Relaxed structures: P3221 SiO2(01-11) on Aea2 Si2CN4(100)

1 cell of SiO2(01-11) on 1 of Si2CN4(100), with [2-1-10] along [001]; the film is strained by +1.9% and −0.8% in the plane and +0.0% along its normal. The learned potential PET-MAD placed the film on the substrate, for up to three pairs of terminations. DFT then relaxed up to 6 Å on each side of the interface, with the rest of the substrate held and the rest of the film rigid, and the same atoms of each slab alone.

The interface (7 C, 28 N, 36 O and 32 Si atoms), relaxed in r2SCAN+rVV10:
103
Lattice="4.8351 0 0 2.4176 6.9684 0 0 0 51.2" pbc="T T F"
N 4.102 2.68 6.895
N 1.886 0.836 7.32
Si 2.612 2.332 7.389
N 4.683 5.425 7.382
C 4.548 6.603 7.351
Si 4.814 3.79 7.911
N 1.663 3.497 8.187
N 4.098 3.741 9.527
Si 2.419 4.102 9.646
N 2.147 5.763 9.829
C 7.036 6.93 10.128
N 4.607 1.131 10.414
Si 4.84 2.788 10.754
N 1.672 3.189 10.913
N 4.098 3.167 12.265
Si 2.423 2.816 12.419
N 2.144 1.196 12.804
C 2.175 0 12.945
N 4.561 5.772 13.086
Si 4.841 4.153 13.47
N 1.681 3.801 13.625
N 4.098 3.801 14.988
Si 2.423 4.153 15.143
N 2.144 5.772 15.527
C 4.593 0 15.668
N 4.561 1.196 15.809
Si 4.841 2.816 16.194
N 1.681 3.167 16.348
N 4.098 3.167 17.712
Si 2.423 2.816 17.866
N 2.144 1.196 18.25
C 2.175 0 18.392
N 4.561 5.772 18.533
Si 4.841 4.153 18.917
N 1.681 3.801 19.072
N 4.094 3.826 20.435
Si 2.425 4.201 20.581
N 2.204 5.854 20.825
C 4.658 0.064 21.047
N 4.641 1.249 21.253
Si 4.844 2.872 21.649
N 1.67 3.278 21.838
N 4.071 3.241 23.166
N 2.325 1.023 23.312
Si 2.445 2.716 23.283
C 5.092 6.846 23.416
N 5.449 5.688 23.463
Si 5 4.24 24.229
N 1.57 3.308 24.649
O 4.158 4.676 25.534
Si 1.832 2.72 26.249
O 2.93 1.516 26.267
O 2.355 6.55 26.305
Si 3.224 5.236 26.72
O 5.331 2.135 26.914
Si 4.252 0.951 27.023
O 2.267 3.999 27.158
O 4.165 5.63 27.967
O 4.02 0.646 28.592
Si 4.188 5.289 29.55
O 2.281 2.265 29.661
O 5.133 4.006 29.819
Si 3.185 0.951 29.941
O 2.716 4.902 30.066
O 4.687 6.629 30.298
Si 1.768 3.627 30.359
O 4.159 1.195 31.206
O 1.741 3.365 31.95
Si 4.198 0.942 32.802
O 4.717 4.913 32.968
O 2.731 6.64 33.118
Si 5.638 3.606 33.238
O 2.732 0.572 33.358
O 4.718 2.299 33.508
Si 4.197 6.271 33.674
O 1.741 3.848 34.526
O 4.159 6.018 35.27
Si 1.78 3.595 36.122
O 4.717 0.598 36.289
O 2.731 2.325 36.438
Si 3.22 6.26 36.558
O 5.149 3.225 36.678
O 2.3 4.953 36.828
Si 4.197 1.956 36.994
O 4.159 6.502 37.846
O 4.159 1.703 38.591
O 2.202 3.185 39.437
Si 4.226 6.188 39.423
O 5.234 4.984 39.639
Si 3.219 2.012 39.844
O 2.787 5.803 39.997
Si 1.804 4.527 40.28
O 2.347 0.59 40.355
O 4.158 2.477 41.032
O 1.781 4.147 41.815
Si 2.015 0.309 42.323
O 4.699 5.736 42.388
O 0.517 0.761 42.482
Si 4.37 2.05 42.593
O 2.956 1.382 43.017
Si 5.758 4.644 43.169
O 4.841 3.285 43.455
O 6.559 5.284 44.306

The strained slab of P3221 SiO2(01-11) alone (36 O and 18 Si atoms), relaxed in r2SCAN+rVV10:
54
Lattice="4.8351 0 0 2.4176 6.9684 0 0 0 32" pbc="T T F"
O 2.584 4.011 6.645
O 5.181 2.198 7.34
O 6.883 6.551 7.487
Si 1.793 2.872 7.586
O 2.719 1.562 7.748
Si 2.603 5.095 7.917
Si 4.229 1.09 8.058
O 1.655 4.029 8.766
O 3.934 5.301 8.826
O 4.376 1.031 9.671
Si 4.163 5.276 10.458
O 2.344 2.356 10.723
Si 3.3 1.066 10.9
O 4.8 6.697 10.888
O 5.097 4.062 10.966
O 2.723 5.011 11.158
Si 1.776 3.708 11.417
O 4.153 1.195 12.257
O 1.736 3.366 13.001
Si 4.192 0.942 13.853
O 4.712 4.914 14.019
O 2.726 6.641 14.169
Si 5.632 3.607 14.289
O 2.726 0.573 14.409
O 4.712 2.3 14.559
Si 4.192 6.272 14.725
O 1.736 3.849 15.577
O 4.153 6.019 16.321
Si 1.775 3.596 17.173
O 4.711 0.599 17.34
O 2.726 2.326 17.489
Si 3.215 6.261 17.609
O 5.144 3.226 17.73
O 2.295 4.953 17.879
Si 4.192 1.957 18.045
O 4.153 6.502 18.897
O 4.153 1.704 19.642
O 2.197 3.186 20.488
Si 4.221 6.189 20.474
O 5.229 4.985 20.69
Si 3.214 2.013 20.895
O 2.782 5.804 21.048
Si 1.798 4.527 21.331
O 2.342 0.591 21.406
O 4.152 2.477 22.083
O 1.776 4.148 22.866
Si 2.009 0.31 23.374
O 4.694 5.737 23.439
O 0.511 0.762 23.533
Si 4.364 2.05 23.645
O 2.951 1.383 24.068
Si 5.752 4.644 24.22
O 4.836 3.286 24.506
O 6.553 5.284 25.357
